Relaxed point defects in PuGa3 (P63/mmc)

Each is one defect in a periodic cell, named by the atoms that it adds and removes. Nearby atoms may have rearranged, and its site needn't be the most stable one. Unless it was free, the lattice is the bulk crystal's, which may come from another functional.

One interstitial H atom (Ga24HPu8), relaxed in r2SCAN with the lattice free:
33
Lattice="-6.2975 0 -4.4998 -0.0001 -11.0389 4.4998 -0.0001 -22.0778 17.9993" pbc="T T T"
Ga -4.822 -10.267 1.121
Ga -3.177 -7.154 1.121
Ga -1.781 -4.759 1.121
Ga -0.021 -1.618 1.121
Ga -4.925 -11.878 3.357
Ga -1.758 -6.354 3.366
Pu -3.177 -9.194 3.461
Ga -4.572 -15.798 5.621
Pu -3.177 -12.905 5.621
H -3.177 -10.328 5.621
Ga -1.261 -10.288 5.621
Pu -0.026 -7.429 5.621
Ga -4.596 -17.393 7.866
Ga -3.177 -14.998 7.859
Pu -0.028 -14.703 7.871
Ga -1.429 -11.878 7.886
Ga -5.093 -21.327 10.121
Ga -3.177 -18.107 10.121
Ga -1.779 -15.79 10.121
Ga -0.035 -12.657 10.121
Pu -3.177 -20.233 12.282
Ga -4.925 -22.917 12.385
Ga -0.028 -20.508 12.371
Ga -1.758 -17.393 12.376
Ga -4.575 -26.829 14.621
Pu -3.177 -23.996 14.621
Ga -1.532 -21.305 14.621
Pu -0.03 -18.468 14.621
Ga -4.596 -28.432 16.876
Ga -3.177 -26.037 16.883
Pu -0.028 -25.742 16.871
Ga -1.429 -22.917 16.856
Ga -0.028 -31.547 21.371
